Relaxed surfaces of Zr3InN (Cmcm)

Miller indices refer to the conventional cell with roughly a = 3.4 Å, b = 12.0 Å, c = 9.3 Å. A slab's termination, or an adsorbate's site, needn't be the most stable one. Unless it was free, the lattice is the bulk crystal's, which may come from another functional.

A (130) slab with NH added as an adsorbate (HIn6N7Zr18), relaxed in RPBE with the first 16 atoms held:
32
Lattice="7.9085 0 0 0 9.2849 0 0 0 21.4511" pbc="T T F"
In 2.336 6.964 6.121
Zr 7.811 4.949 6.595
Zr 7.811 8.978 6.595
In 1.313 2.321 6.821
Zr 5.382 6.964 6.849
N 5.773 0.048 6.992
N 5.773 4.595 6.992
Zr 3.672 0.408 7.335
Zr 3.672 4.235 7.335
Zr 6.19 2.321 7.501
In 0.201 6.964 8.654
Zr 3.192 6.964 9.121
Zr 5.8 5.102 9.385
Zr 5.8 8.826 9.385
N 3.522 0 9.476
N 3.522 4.642 9.476
Zr 1.262 0.445 9.575
Zr 1.262 4.198 9.575
Zr 3.847 2.321 9.752
In 6.847 2.321 10.31
Zr 0.845 6.963 11.462
Zr 3.411 5.059 11.625
Zr 3.411 8.867 11.625
N 1.294 4.712 11.933
N 1.294 9.214 11.933
Zr 1.691 2.321 12.124
In 5.796 6.963 12.195
Zr 7.234 0.442 12.534
Zr 7.234 4.2 12.534
In 4.602 2.321 12.723
N 7.864 2.321 13.524
H 0.109 2.321 14.546

A (130) slab with NH added as an adsorbate (HIn6N7Zr18), relaxed in RPBE with the first 16 atoms held:
32
Lattice="7.9085 0 0 0 9.2849 0 0 0 21.4511" pbc="T T F"
In 2.336 6.964 6.121
Zr 7.811 4.949 6.595
Zr 7.811 8.978 6.595
In 1.313 2.321 6.821
Zr 5.382 6.964 6.849
N 5.773 0.048 6.992
N 5.773 4.595 6.992
Zr 3.672 0.408 7.335
Zr 3.672 4.235 7.335
Zr 6.19 2.321 7.501
In 0.201 6.964 8.654
Zr 3.192 6.964 9.121
Zr 5.8 5.102 9.385
Zr 5.8 8.826 9.385
N 3.522 0 9.476
N 3.522 4.642 9.476
Zr 1.265 0.465 9.548
Zr 1.265 4.178 9.548
Zr 3.873 2.321 9.83
In 6.857 2.321 10.254
Zr 0.965 6.964 11.542
Zr 3.377 5.122 11.682
Zr 3.377 8.806 11.682
N 1.242 0.087 11.889
N 1.242 4.556 11.889
In 5.909 6.964 11.951
Zr 1.7 2.321 12.085
Zr 7.124 0.356 12.325
Zr 7.124 4.287 12.325
In 4.707 2.322 12.832
N 2.817 6.964 12.753
H 2.74 6.965 13.781

A (130) slab with NH2 added as an adsorbate (H2In6N7Zr18), relaxed in RPBE with the first 16 atoms held:
33
Lattice="7.9085 0 0 0 9.2849 0 0 0 21.4511" pbc="T T F"
In 2.336 6.964 6.121
Zr 7.811 4.949 6.595
Zr 7.811 8.978 6.595
In 1.313 2.321 6.821
Zr 5.382 6.964 6.849
N 5.773 0.048 6.992
N 5.773 4.595 6.992
Zr 3.672 0.408 7.335
Zr 3.672 4.235 7.335
Zr 6.19 2.321 7.501
In 0.201 6.964 8.654
Zr 3.192 6.964 9.121
Zr 5.8 5.102 9.385
Zr 5.8 8.826 9.385
N 3.522 0 9.476
N 3.522 4.642 9.476
Zr 1.252 0.465 9.586
Zr 1.258 4.19 9.564
Zr 3.865 2.313 9.787
In 6.854 2.35 10.333
Zr 0.856 6.964 11.445
Zr 3.393 5.034 11.611
Zr 3.383 8.871 11.624
N 1.298 4.738 11.905
N 1.266 9.25 11.967
In 5.743 6.923 12.11
Zr 1.627 2.327 12.202
Zr 7.108 0.243 12.325
Zr 7.213 4.305 12.512
In 4.689 2.305 12.788
N 0.42 3.11 14.076
H 1.113 3.631 14.628
H 7.805 2.535 14.736

A (130) slab with NH2 added as an adsorbate (H2In6N7Zr18), relaxed in RPBE with the first 16 atoms held:
33
Lattice="7.9085 0 0 0 9.2849 0 0 0 21.4511" pbc="T T F"
In 2.336 6.964 6.121
Zr 7.811 4.949 6.595
Zr 7.811 8.978 6.595
In 1.313 2.321 6.821
Zr 5.382 6.964 6.849
N 5.773 0.048 6.992
N 5.773 4.595 6.992
Zr 3.672 0.408 7.335
Zr 3.672 4.235 7.335
Zr 6.19 2.321 7.501
In 0.201 6.964 8.654
Zr 3.192 6.964 9.121
Zr 5.8 5.102 9.385
Zr 5.8 8.826 9.385
N 3.522 0 9.476
N 3.522 4.642 9.476
Zr 1.256 0.451 9.568
Zr 1.256 4.192 9.568
Zr 3.854 2.321 9.762
In 6.839 2.321 10.324
Zr 0.857 6.964 11.452
Zr 3.399 5.048 11.621
Zr 3.399 8.879 11.621
N 1.293 4.71 11.942
N 1.294 9.218 11.942
Zr 1.623 2.321 12.12
In 5.779 6.964 12.134
Zr 7.192 0.337 12.448
Zr 7.192 4.305 12.448
In 4.618 2.322 12.744
N 0.069 2.32 13.829
H 6.993 2.321 14.153
H 0.637 2.32 14.689
